Relaxed point defects in Sn3Ge20 (Pm-3n)

Each is one defect in a periodic cell, named by the atoms that it adds and removes. Nearby atoms may have rearranged, and its site needn't be the most stable one. Unless it was free, the lattice is the bulk crystal's, which may come from another functional.

One interstitial Ge atom (Ge81Sn12, charge -1, atomic moments summing to 0.5 μB), relaxed in r2SCAN+rVV10:
93
Lattice="10.7844 10.7844 0 10.7844 0 -10.7844 0 10.7844 -10.7844" pbc="T T T"
Ge 12.767 12.764 -19.59
Ge 19.588 19.588 -19.587
Ge 16.188 14.944 -19.416
Ge 16.171 17.409 -19.414
Ge 9.557 10.787 -18.374
Ge 12.016 10.78 -18.377
Ge 14.217 14.206 -18.16
Ge 18.14 18.147 -18.155
Ge 12.964 16.178 -17.419
Ge 19.392 16.174 -17.417
Sn 8.094 10.784 -16.187
Sn 13.476 10.782 -16.189
Ge 14.953 12.96 -16.185
Ge 17.415 12.957 -16.191
Ge 14.94 19.392 -16.19
Ge 17.402 19.393 -16.18
Ge 12.953 16.168 -14.954
Ge 19.402 16.182 -14.952
Ge 7.373 7.374 -14.203
Ge 14.194 7.37 -14.194
Ge 7.377 14.193 -14.194
Ge 14.196 14.191 -14.206
Ge 18.158 14.206 -14.215
Ge 14.197 18.143 -14.214
Ge 9.553 10.786 -14.007
Ge 12.016 10.779 -14.007
Sn 10.789 5.386 -13.48
Sn 10.783 16.182 -13.477
Ge 16.178 14.944 -12.973
Ge 16.175 17.406 -12.971
Ge 8.807 8.807 -12.764
Ge 12.764 8.8 -12.773
Ge 8.805 12.765 -12.773
Ge 12.763 12.757 -12.766
Ge 19.58 12.776 -12.776
Ge 12.771 19.576 -12.776
Ge 10.783 3.196 -12.022
Ge 10.785 7.567 -12.021
Ge 10.784 13.999 -12.023
Ge 10.786 18.373 -12.015
Sn 5.393 8.084 -10.788
Sn 16.196 8.116 -10.789
Ge 3.211 9.536 -10.788
Ge 7.571 9.554 -10.788
Ge 14.007 9.552 -10.791
Ge 18.401 9.576 -10.789
Ge 3.168 11.991 -10.791
Ge 7.564 12.014 -10.79
Ge 14 12.012 -10.79
Ge 18.359 12.032 -10.787
Sn 5.374 13.449 -10.79
Sn 16.177 13.484 -10.79
Ge 10.784 3.194 -9.565
Ge 10.787 7.567 -9.556
Ge 10.785 13.999 -9.558
Ge 10.787 18.369 -9.558
Ge 8.801 1.991 -8.8
Ge 1.988 8.791 -8.8
Ge 8.807 8.808 -8.812
Ge 12.766 8.803 -8.807
Ge 8.808 12.763 -8.807
Ge 12.764 12.759 -8.814
Ge 5.398 4.162 -8.607
Ge 5.394 6.623 -8.606
Sn 10.79 5.384 -8.104
Sn 10.784 16.181 -8.1
Ge 9.555 10.786 -7.57
Ge 12.018 10.781 -7.569
Ge 7.375 3.423 -7.365
Ge 3.414 7.361 -7.366
Ge 7.376 7.372 -7.373
Ge 14.194 7.372 -7.389
Ge 7.378 14.196 -7.388
Ge 14.2 14.192 -7.378
Ge 2.171 5.384 -6.629
Ge 8.622 5.397 -6.626
Ge 4.17 2.172 -5.402
Ge 6.631 2.171 -5.391
Ge 4.157 8.611 -5.391
Ge 6.62 8.608 -5.397
Sn 8.095 10.785 -5.388
Sn 13.478 10.781 -5.39
Ge 2.181 5.391 -4.164
Ge 8.608 5.388 -4.161
Ge 3.435 3.419 -3.428
Ge 7.352 7.359 -3.422
Ge 9.555 10.786 -3.198
Ge 12.014 10.779 -3.202
Ge 5.402 4.156 -2.165
Ge 5.384 6.622 -2.164
Ge 1.986 1.982 -1.994
Ge 8.801 8.801 -1.989
Ge 10.79 10.784 -0.03

Sn in place of one Ge atom (Ge79Sn13, charge -2), loosely relaxed in r2SCAN+rVV10:
92
Lattice="10.7844 10.7844 0 10.7844 0 -10.7844 0 10.7844 -10.7844" pbc="T T T"
Ge 12.481 13.012 -19.647
Ge 19.586 19.632 -19.591
Ge 16.195 14.948 -19.391
Ge 16.173 17.411 -19.386
Ge 9.597 10.832 -18.36
Ge 12.073 10.875 -18.41
Ge 14.224 14.123 -18.18
Ge 18.154 18.18 -18.158
Ge 13.037 16.137 -17.402
Ge 19.381 16.187 -17.426
Sn 8.095 10.8 -16.188
Sn 13.481 10.784 -16.189
Ge 14.974 12.945 -16.165
Ge 17.429 12.95 -16.178
Ge 14.937 19.393 -16.172
Ge 17.403 19.408 -16.174
Ge 19.37 16.19 -14.972
Ge 12.965 16.163 -14.94
Ge 7.364 7.381 -14.197
Ge 14.192 7.374 -14.201
Ge 14.209 14.184 -14.196
Ge 18.164 14.196 -14.202
Ge 14.194 18.147 -14.189
Ge 7.374 14.188 -14.147
Ge 9.552 10.767 -13.997
Ge 12.018 10.764 -14.005
Sn 10.783 5.36 -13.575
Sn 10.783 16.17 -13.476
Ge 16.188 14.941 -12.962
Ge 16.176 17.403 -12.957
Ge 12.742 8.776 -12.758
Ge 8.814 12.749 -12.751
Ge 12.772 12.745 -12.764
Ge 19.6 12.747 -12.802
Ge 12.77 19.58 -12.756
Ge 8.821 8.78 -12.744
Ge 10.815 3.21 -12.102
Ge 10.783 7.497 -11.983
Ge 10.796 13.99 -12.014
Ge 10.792 18.345 -12.002
Sn 5.39 8.081 -10.781
Sn 16.17 8.076 -10.784
Ge 7.571 9.548 -10.778
Ge 14.009 9.546 -10.796
Ge 18.338 9.547 -10.801
Ge 3.229 9.556 -10.778
Ge 7.56 12.014 -10.776
Ge 14.02 12.008 -10.787
Ge 18.343 11.999 -10.779
Sn 5.379 13.473 -10.773
Sn 16.199 13.487 -10.787
Ge 3.167 12.037 -10.657
Sn 9.327 4.243 -10.185
Ge 10.812 7.542 -9.483
Ge 10.792 14.004 -9.549
Ge 10.785 18.372 -9.533
Ge 8.786 2.024 -8.805
Ge 1.987 8.821 -8.798
Ge 8.814 8.795 -8.803
Ge 12.776 8.824 -8.807
Ge 8.814 12.764 -8.801
Ge 12.772 12.757 -8.811
Ge 5.41 4.156 -8.599
Ge 5.41 6.617 -8.607
Sn 10.847 5.279 -8.062
Sn 10.787 16.185 -8.085
Ge 9.559 10.781 -7.57
Ge 12.023 10.787 -7.558
Ge 7.393 7.349 -7.358
Ge 3.424 7.383 -7.384
Ge 14.189 7.382 -7.377
Ge 7.381 14.195 -7.378
Ge 14.208 14.19 -7.378
Ge 7.344 3.384 -7.318
Ge 2.196 5.396 -6.649
Ge 8.646 5.374 -6.591
Ge 4.155 2.177 -5.383
Ge 4.161 8.617 -5.393
Ge 6.623 8.594 -5.389
Sn 8.093 10.773 -5.399
Sn 13.478 10.783 -5.378
Ge 6.612 2.172 -5.332
Ge 2.189 5.405 -4.196
Ge 8.592 5.382 -4.135
Ge 3.411 3.423 -3.411
Ge 7.359 7.364 -3.401
Ge 9.55 10.757 -3.226
Ge 12.015 10.775 -3.202
Ge 5.388 4.159 -2.158
Ge 5.374 6.617 -2.172
Ge 8.807 8.787 -1.973
Ge 2.029 1.951 -1.949

Sn in place of one Ge atom (Ge79Sn13, charge -4), loosely relaxed in r2SCAN+rVV10:
92
Lattice="10.7844 10.7844 0 10.7844 0 -10.7844 0 10.7844 -10.7844" pbc="T T T"
Ge 12.469 13.031 -19.624
Ge 19.593 19.632 -19.595
Ge 16.163 14.928 -19.361
Ge 16.151 17.387 -19.373
Ge 9.579 10.87 -18.4
Ge 12.054 10.884 -18.389
Ge 18.143 18.173 -18.169
Ge 14.173 14.178 -18.134
Ge 12.876 16.149 -17.395
Ge 19.38 16.192 -17.417
Sn 8.101 10.794 -16.217
Sn 13.493 10.788 -16.193
Ge 14.963 12.976 -16.155
Ge 17.425 12.96 -16.163
Ge 14.916 19.372 -16.172
Ge 17.384 19.406 -16.183
Ge 19.38 16.204 -14.953
Ge 12.986 16.169 -14.921
Ge 7.366 7.403 -14.194
Ge 14.214 7.368 -14.194
Ge 14.205 14.196 -14.161
Ge 18.17 14.211 -14.185
Ge 14.198 18.156 -14.156
Ge 7.397 14.202 -14.149
Ge 9.563 10.786 -14.014
Ge 12.037 10.767 -13.995
Sn 10.786 5.349 -13.535
Sn 10.802 16.17 -13.466
Ge 16.192 14.963 -12.953
Ge 16.191 17.428 -12.935
Ge 8.826 8.81 -12.752
Ge 12.763 8.775 -12.767
Ge 19.618 12.78 -12.776
Ge 12.782 12.735 -12.735
Ge 8.823 12.756 -12.749
Ge 12.776 19.601 -12.736
Ge 10.79 3.256 -11.965
Ge 10.788 7.531 -12.008
Ge 10.803 13.993 -12.006
Ge 10.812 18.336 -11.995
Sn 16.163 8.039 -10.779
Sn 5.388 8.11 -10.761
Ge 14.012 9.534 -10.783
Ge 18.33 9.513 -10.801
Ge 7.586 9.555 -10.767
Ge 7.569 12.022 -10.768
Ge 14.045 12.006 -10.77
Ge 18.35 11.97 -10.796
Sn 16.244 13.5 -10.787
Ge 3.217 9.585 -10.748
Sn 5.37 13.463 -10.749
Ge 3.145 12.059 -10.634
Sn 8.889 4.401 -10.385
Ge 10.824 7.473 -9.536
Ge 10.802 14.005 -9.546
Ge 10.805 18.384 -9.537
Ge 8.782 2.1 -8.875
Ge 1.983 8.84 -8.767
Ge 8.856 8.769 -8.813
Ge 12.757 8.788 -8.803
Ge 8.825 12.764 -8.789
Ge 12.781 12.751 -8.805
Ge 5.402 4.158 -8.591
Ge 5.429 6.622 -8.597
Sn 10.911 5.028 -8.444
Sn 10.791 16.192 -8.091
Ge 9.566 10.77 -7.569
Ge 12.037 10.771 -7.556
Ge 7.457 7.302 -7.374
Ge 14.15 7.332 -7.361
Ge 3.433 7.382 -7.384
Ge 7.38 14.196 -7.374
Ge 14.209 14.182 -7.358
Ge 7.35 3.389 -7.316
Ge 8.792 5.324 -6.697
Ge 2.201 5.396 -6.636
Ge 4.161 2.176 -5.354
Ge 4.185 8.609 -5.392
Ge 6.655 8.561 -5.412
Sn 8.097 10.77 -5.385
Ge 6.622 2.175 -5.327
Sn 13.475 10.78 -5.348
Ge 2.189 5.405 -4.179
Ge 8.646 5.363 -4.207
Ge 3.408 3.423 -3.386
Ge 7.399 7.328 -3.425
Ge 9.538 10.76 -3.192
Ge 12.002 10.794 -3.174
Ge 5.404 6.6 -2.184
Ge 5.401 4.146 -2.144
Ge 8.813 8.761 -1.964
Ge 1.999 1.986 -1.91

Sn in place of one Ge atom (Ge79Sn13, charge -3, atomic moments summing to 0.5 μB), relaxed in r2SCAN+rVV10:
92
Lattice="10.7844 10.7844 0 10.7844 0 -10.7844 0 10.7844 -10.7844" pbc="T T T"
Ge 12.485 13.036 -19.625
Ge 19.598 19.642 -19.59
Ge 16.187 14.937 -19.375
Ge 16.167 17.4 -19.379
Ge 9.594 10.867 -18.389
Ge 12.07 10.894 -18.401
Ge 14.219 14.133 -18.156
Ge 18.152 18.185 -18.166
Ge 12.981 16.129 -17.405
Ge 19.385 16.198 -17.426
Sn 8.103 10.798 -16.209
Sn 13.488 10.788 -16.191
Ge 14.977 12.96 -16.152
Ge 17.435 12.959 -16.17
Ge 14.927 19.381 -16.174
Ge 17.393 19.41 -16.177
Ge 19.371 16.201 -14.968
Ge 12.974 16.161 -14.933
Ge 7.364 7.395 -14.193
Ge 14.2 7.372 -14.195
Ge 14.206 14.189 -14.173
Ge 18.166 14.208 -14.193
Ge 14.195 18.148 -14.174
Ge 7.38 14.194 -14.148
Ge 9.557 10.777 -14.007
Ge 12.027 10.763 -14
Sn 10.782 5.363 -13.567
Sn 10.793 16.169 -13.47
Ge 16.189 14.954 -12.955
Ge 16.182 17.417 -12.945
Ge 12.747 8.772 -12.757
Ge 8.815 12.753 -12.751
Ge 19.603 12.753 -12.802
Ge 8.825 8.797 -12.745
Ge 12.771 12.739 -12.749
Ge 12.774 19.589 -12.746
Ge 10.786 3.233 -12.059
Ge 10.783 7.51 -11.988
Ge 10.795 13.992 -12.01
Ge 10.801 18.341 -12.001
Sn 5.387 8.098 -10.771
Sn 16.168 8.06 -10.783
Ge 14.009 9.539 -10.788
Ge 18.337 9.532 -10.8
Ge 3.223 9.574 -10.765
Ge 7.578 9.552 -10.772
Ge 7.562 12.019 -10.772
Ge 14.023 12.006 -10.778
Ge 18.336 11.984 -10.797
Sn 5.367 13.465 -10.758
Sn 16.209 13.49 -10.787
Ge 3.149 12.05 -10.632
Sn 9.124 4.321 -10.289
Ge 10.822 7.498 -9.5
Ge 10.798 14.005 -9.548
Ge 10.801 18.385 -9.537
Ge 8.765 2.063 -8.849
Ge 1.988 8.84 -8.781
Ge 8.836 8.775 -8.811
Ge 12.766 8.806 -8.803
Ge 8.823 12.761 -8.796
Ge 12.774 12.754 -8.804
Ge 5.405 4.155 -8.594
Ge 5.417 6.619 -8.605
Sn 10.878 5.141 -8.229
Sn 10.793 16.194 -8.095
Ge 9.561 10.77 -7.571
Ge 12.029 10.778 -7.554
Ge 7.423 7.323 -7.367
Ge 3.428 7.385 -7.387
Ge 14.171 7.356 -7.372
Ge 7.391 14.199 -7.377
Ge 14.208 14.184 -7.366
Ge 7.342 3.382 -7.317
Ge 8.714 5.346 -6.641
Ge 2.201 5.397 -6.645
Ge 4.156 2.177 -5.362
Ge 4.172 8.611 -5.391
Ge 6.637 8.574 -5.402
Sn 8.092 10.769 -5.396
Sn 13.477 10.781 -5.359
Ge 6.615 2.169 -5.328
Ge 2.192 5.405 -4.19
Ge 8.619 5.368 -4.171
Ge 3.402 3.42 -3.391
Ge 7.381 7.344 -3.413
Ge 9.548 10.754 -3.218
Ge 12.011 10.787 -3.182
Ge 5.389 6.609 -2.179
Ge 5.39 4.153 -2.148
Ge 8.81 8.776 -1.971
Ge 2.008 1.97 -1.914

Sn in place of one Ge atom (Ge79Sn13, charge -5, atomic moments summing to 0.5 μB), loosely relaxed in r2SCAN+rVV10:
92
Lattice="10.7844 10.7844 0 10.7844 0 -10.7844 0 10.7844 -10.7844" pbc="T T T"
Ge 12.466 12.996 -19.66
Ge 19.588 19.6 -19.597
Ge 16.154 14.915 -19.363
Ge 16.143 17.374 -19.372
Ge 9.551 10.851 -18.417
Ge 12.023 10.863 -18.394
Ge 18.144 18.142 -18.171
Ge 14.144 14.185 -18.146
Ge 12.811 16.147 -17.439
Ge 19.39 16.177 -17.39
Sn 8.104 10.788 -16.219
Sn 13.488 10.788 -16.21
Ge 14.96 12.973 -16.173
Ge 14.926 19.361 -16.182
Ge 17.395 19.386 -16.186
Ge 17.428 12.965 -16.149
Ge 12.983 16.162 -14.961
Ge 19.424 16.191 -14.917
Ge 7.376 7.384 -14.192
Ge 14.207 7.361 -14.197
Ge 7.401 14.202 -14.165
Ge 14.206 14.194 -14.176
Ge 18.193 14.205 -14.163
Ge 14.198 18.145 -14.17
Ge 9.563 10.788 -14.012
Ge 12.04 10.774 -14.002
Sn 10.803 16.174 -13.488
Sn 10.789 5.299 -13.413
Ge 16.196 14.949 -12.955
Ge 16.188 17.415 -12.941
Ge 8.827 8.806 -12.759
Ge 12.766 8.784 -12.771
Ge 8.827 12.762 -12.752
Ge 12.779 19.592 -12.751
Ge 12.791 12.741 -12.731
Ge 19.674 12.838 -12.708
Ge 10.792 7.544 -12.009
Ge 10.806 14.004 -12.009
Ge 10.808 18.337 -12.009
Ge 10.833 3.281 -11.708
Sn 16.169 8.049 -10.775
Sn 5.387 8.101 -10.765
Ge 7.589 9.548 -10.772
Ge 14.006 9.534 -10.777
Ge 18.334 9.539 -10.79
Ge 3.214 9.577 -10.757
Ge 7.573 12.017 -10.773
Ge 14.068 12.012 -10.767
Sn 5.372 13.457 -10.762
Sn 16.294 13.512 -10.77
Ge 3.151 12.049 -10.69
Ge 18.416 12.012 -10.736
Sn 8.552 4.592 -10.432
Ge 10.81 7.449 -9.546
Ge 10.801 14.003 -9.545
Ge 10.794 18.359 -9.548
Ge 8.938 2.192 -8.86
Ge 1.971 8.828 -8.776
Ge 8.859 8.765 -8.814
Ge 12.742 8.769 -8.802
Ge 12.781 12.748 -8.807
Ge 8.823 12.761 -8.789
Ge 5.424 4.16 -8.579
Sn 10.85 4.923 -8.565
Ge 5.428 6.62 -8.596
Sn 10.791 16.185 -8.077
Ge 9.565 10.766 -7.563
Ge 12.038 10.762 -7.561
Ge 7.456 7.306 -7.375
Ge 14.139 7.315 -7.361
Ge 3.423 7.374 -7.383
Ge 7.377 14.192 -7.368
Ge 14.203 14.188 -7.367
Ge 7.392 3.411 -7.339
Ge 8.809 5.342 -6.711
Ge 2.194 5.389 -6.61
Ge 4.174 2.173 -5.376
Ge 6.637 2.179 -5.355
Ge 4.182 8.608 -5.395
Ge 6.657 8.57 -5.413
Sn 8.106 10.778 -5.365
Sn 13.489 10.771 -5.361
Ge 8.643 5.373 -4.217
Ge 2.158 5.389 -4.145
Ge 3.418 3.411 -3.4
Ge 7.402 7.339 -3.423
Ge 9.549 10.804 -3.163
Ge 12.02 10.795 -3.185
Ge 5.407 4.148 -2.16
Ge 5.406 6.607 -2.183
Ge 8.814 8.783 -1.96
Ge 1.979 2.003 -1.936

Ge in place of one Sn atom (Ge81Sn11, charge -2), loosely relaxed in r2SCAN+rVV10:
92
Lattice="10.7844 10.7844 0 10.7844 0 -10.7844 0 10.7844 -10.7844" pbc="T T T"
Ge 19.574 19.592 -19.602
Ge 12.79 12.762 -19.542
Ge 16.18 14.924 -19.36
Ge 16.169 17.39 -19.393
Ge 9.556 10.791 -18.387
Ge 12.018 10.787 -18.279
Ge 18.147 18.16 -18.155
Ge 14.256 14.106 -18.041
Ge 12.979 16.129 -17.408
Ge 19.405 16.192 -17.41
Ge 12.482 9.605 -16.181
Sn 8.123 10.788 -16.178
Ge 14.9 12.526 -16.181
Ge 17.374 12.988 -16.18
Ge 14.936 19.379 -16.179
Ge 17.403 19.407 -16.177
Ge 12.976 16.128 -14.951
Ge 19.405 16.19 -14.944
Ge 14.252 14.104 -14.319
Ge 7.361 7.375 -14.2
Ge 14.198 7.391 -14.21
Ge 7.381 14.217 -14.195
Ge 18.186 14.204 -14.202
Ge 14.187 18.126 -14.202
Ge 12.016 10.784 -14.081
Ge 9.554 10.79 -13.969
Sn 10.797 5.404 -13.485
Sn 10.791 16.171 -13.492
Ge 16.178 14.921 -13
Ge 16.168 17.388 -12.966
Ge 8.79 8.806 -12.753
Ge 12.75 8.83 -12.767
Ge 8.798 12.776 -12.764
Ge 12.788 12.758 -12.819
Ge 19.607 12.779 -12.765
Ge 12.764 19.576 -12.78
Ge 10.801 3.229 -12.012
Ge 10.782 7.575 -12.016
Ge 10.803 13.986 -12.033
Ge 10.778 18.35 -12.023
Sn 5.39 8.082 -10.791
Sn 16.174 8.083 -10.782
Ge 3.214 9.539 -10.791
Ge 13.999 9.539 -10.78
Ge 7.561 9.566 -10.775
Ge 18.346 9.566 -10.796
Ge 3.217 12.005 -10.765
Ge 7.566 12.034 -10.777
Ge 14 12.004 -10.812
Ge 18.348 12.034 -10.795
Sn 5.391 13.489 -10.771
Sn 16.173 13.489 -10.804
Ge 10.803 14.014 -9.562
Ge 10.783 18.361 -9.554
Ge 10.804 3.204 -9.542
Ge 10.78 7.568 -9.547
Ge 8.8 1.993 -8.809
Ge 1.968 8.83 -8.804
Ge 8.803 8.819 -8.797
Ge 12.767 8.792 -8.792
Ge 8.826 12.779 -8.807
Ge 12.78 12.763 -8.821
Ge 5.402 4.171 -8.622
Ge 5.383 6.637 -8.606
Sn 10.794 5.388 -8.081
Sn 10.797 16.19 -8.088
Ge 9.568 10.799 -7.567
Ge 12.03 10.785 -7.573
Ge 7.381 3.435 -7.379
Ge 14.188 7.344 -7.373
Ge 3.415 7.394 -7.361
Ge 7.402 14.207 -7.371
Ge 14.212 14.2 -7.374
Ge 7.346 7.413 -7.347
Ge 2.191 5.404 -6.63
Ge 8.604 5.426 -6.626
Ge 4.187 2.178 -5.395
Ge 6.652 2.177 -5.395
Ge 6.562 8.696 -5.393
Ge 4.039 8.751 -5.391
Sn 8.1 10.846 -5.393
Sn 13.495 10.783 -5.394
Ge 2.189 5.403 -4.162
Ge 8.602 5.425 -4.161
Ge 3.424 3.415 -3.417
Ge 7.343 7.412 -3.439
Ge 9.565 10.798 -3.22
Ge 12.028 10.784 -3.215
Ge 5.401 4.167 -2.168
Ge 5.382 6.633 -2.181
Ge 1.995 1.977 -1.97
Ge 8.803 8.817 -1.989

One interstitial Sn atom (Ge160Sn25, charge +2), relaxed in r2SCAN+rVV10:
185
Lattice="10.7844 -10.7844 -10.7844 10.7844 10.7844 -10.7844 10.7844 -10.7844 10.7844" pbc="T T T"
Ge 20.332 0.002 -18.34
Ge 18.138 -3.427 -18.139
Ge 17.401 -2.173 -16.169
Sn 18.854 0.002 -16.155
Ge 17.401 2.181 -16.17
Ge 19.397 -5.386 -14.936
Ge 23.741 -5.394 -14.935
Ge 14.196 -3.412 -14.193
Ge 18.157 -3.409 -14.193
Ge 24.977 -3.415 -14.192
Ge 14.198 3.406 -14.195
Ge 20.337 -0.001 -13.995
Sn 21.569 -5.393 -13.473
Ge 16.186 -6.612 -12.963
Ge 26.955 -6.611 -12.961
Ge 16.178 -4.153 -12.955
Ge 16.177 4.151 -12.955
Ge 19.586 -1.979 -12.763
Ge 23.548 -1.983 -12.764
Ge 12.769 1.976 -12.766
Ge 21.572 -7.569 -12.015
Ge 21.566 -3.216 -12.016
Ge 14.023 -9.554 -10.786
Ge 18.362 -9.556 -10.784
Ge 24.785 -9.553 -10.784
Ge 29.124 -9.545 -10.783
Sn 16.204 -8.066 -10.786
Sn 26.94 -8.064 -10.785
Sn 16.176 -2.689 -10.785
Ge 13.997 -1.229 -10.786
Ge 18.348 -1.23 -10.784
Ge 14.003 1.231 -10.785
Ge 18.355 1.228 -10.783
Sn 16.178 2.687 -10.784
Ge 21.572 -7.568 -9.554
Ge 10.781 -3.211 -9.554
Ge 21.565 -3.215 -9.553
Ge 10.788 3.211 -9.553
Ge 10.792 -7.549 -9.548
Ge 10.777 7.549 -9.547
Ge 19.586 -12.764 -8.802
Ge 23.545 -12.764 -8.801
Ge 30.356 -12.773 -8.792
Ge 8.797 -8.787 -8.791
Ge 12.783 -8.794 -8.791
Ge 19.593 -8.803 -8.801
Ge 23.551 -8.804 -8.803
Ge 12.764 -1.979 -8.804
Ge 19.585 -1.979 -8.805
Ge 23.547 -1.983 -8.806
Ge 8.806 1.979 -8.804
Ge 12.769 1.977 -8.804
Ge 12.773 8.787 -8.791
Ge 16.185 -6.613 -8.608
Ge 26.955 -6.612 -8.608
Ge 16.177 -4.153 -8.614
Ge 16.176 4.152 -8.614
Sn 10.787 -5.367 -8.066
Sn 21.568 -5.393 -8.097
Sn 10.782 5.367 -8.066
Ge 12.02 -10.786 -7.556
Ge 20.336 -10.785 -7.568
Ge 22.801 -10.782 -7.568
Ge 9.553 0 -7.569
Ge 12.016 0.001 -7.569
Ge 20.336 0.001 -7.573
Ge 18.157 -14.194 -7.371
Ge 7.357 -7.35 -7.356
Ge 14.218 -7.357 -7.354
Ge 18.164 -7.369 -7.372
Ge 24.981 -7.375 -7.372
Ge 14.195 -3.412 -7.376
Ge 18.157 -3.41 -7.376
Ge 24.978 -3.416 -7.379
Ge 7.375 3.412 -7.376
Ge 14.198 3.407 -7.374
Ge 14.212 7.35 -7.355
Ge 8.608 -5.382 -6.615
Ge 12.965 -5.389 -6.616
Ge 19.397 -5.387 -6.632
Ge 23.741 -5.396 -6.635
Ge 8.605 5.389 -6.615
Ge 12.961 5.381 -6.615
Ge 14.953 -12.966 -5.385
Ge 17.416 -12.954 -5.391
Ge 25.722 -12.961 -5.392
Sn 13.5 -10.787 -5.371
Sn 18.876 -10.784 -5.391
Sn 24.261 -10.785 -5.39
Ge 14.953 -8.613 -5.385
Ge 17.416 -8.608 -5.392
Ge 25.722 -8.615 -5.393
Ge 6.633 -2.171 -5.392
Ge 14.936 -2.177 -5.392
Ge 17.398 -2.173 -5.4
Sn 8.093 0 -5.394
Sn 13.476 0 -5.394
Sn 18.848 0.003 -5.417
Ge 6.633 2.177 -5.393
Ge 14.936 2.171 -5.392
Ge 17.399 2.183 -5.399
Ge 19.392 -16.164 -4.171
Ge 23.748 -16.172 -4.171
Ge 8.613 -5.391 -4.151
Ge 12.956 -5.398 -4.153
Ge 19.388 -5.397 -4.169
Ge 23.745 -5.405 -4.171
Ge 18.14 -18.132 -3.43
Ge 18.155 -14.191 -3.41
Ge 7.377 -7.371 -3.407
Ge 14.196 -7.375 -3.409
Ge 18.157 -7.373 -3.408
Ge 7.374 -3.412 -3.413
Ge 14.189 -3.416 -3.412
Ge 18.133 -3.43 -3.432
Ge 24.999 -3.439 -3.432
Ge 3.435 3.431 -3.435
Ge 7.381 3.414 -3.412
Ge 14.195 3.411 -3.414
Ge 12.017 -10.786 -3.212
Ge 20.337 -10.786 -3.216
Ge 22.8 -10.785 -3.216
Ge 9.553 -0.003 -3.216
Ge 12.017 0.002 -3.217
Ge 20.33 0.001 -3.232
Sn 21.571 -16.151 -2.72
Sn 10.785 -5.392 -2.688
Sn 21.566 -5.418 -2.72
Ge 16.177 -14.936 -2.171
Ge 16.175 -6.632 -2.17
Ge 5.399 -4.175 -2.177
Ge 16.167 -4.172 -2.175
Ge 19.579 -19.571 -1.994
Ge 19.585 -12.761 -1.98
Ge 23.547 -12.765 -1.982
Ge 8.806 -8.803 -1.979
Ge 12.768 -8.806 -1.98
Ge 19.59 -8.805 -1.981
Ge 8.803 -1.981 -1.982
Ge 12.76 -1.981 -1.984
Ge 19.568 -1.993 -1.994
Ge 23.559 -2.001 -1.996
Ge 2 1.992 -1.997
Ge 8.809 1.98 -1.984
Ge 12.767 1.98 -1.982
Ge 21.576 -18.333 -1.236
Ge 21.565 -13.996 -1.231
Ge 10.788 -7.57 -1.231
Ge 21.573 -7.573 -1.23
Ge 10.782 -3.216 -1.23
Ge 21.561 -3.237 -1.236
Sn 16.175 -13.472 0
Ge 13.999 -12.012 0
Ge 18.35 -12.016 0
Ge 14.005 -9.554 0
Ge 18.355 -9.556 0
Sn 16.177 -8.096 0.001
Sn 5.415 -2.723 0
Sn 16.151 -2.716 0.001
Ge 3.23 -1.24 -0.001
Ge 7.569 -1.232 0
Ge 13.991 -1.229 0
Ge 18.332 -1.23 0
Ge 10.788 -7.569 1.232
Ge 10.781 -3.215 1.231
Ge 19.585 -12.761 1.981
Ge 8.806 -8.801 1.98
Ge 12.768 -8.805 1.979
Ge 16.178 -14.937 2.17
Ge 16.177 -6.631 2.171
Ge 5.398 -4.174 2.178
Ge 16.169 -4.171 2.178
Sn 10.784 -5.391 2.688
Ge 12.016 -10.784 3.211
Ge 18.156 -14.192 3.41
Ge 7.376 -7.368 3.407
Ge 14.197 -7.374 3.408
Ge 14.19 -3.414 3.412
Ge 8.612 -5.389 4.15
Ge 12.956 -5.397 4.151
Ge 14.955 -12.968 5.384
Sn 13.505 -10.788 5.367
Ge 14.955 -8.612 5.383
Ge 12.021 -10.788 7.551
Sn 10.809 -10.786 10.733
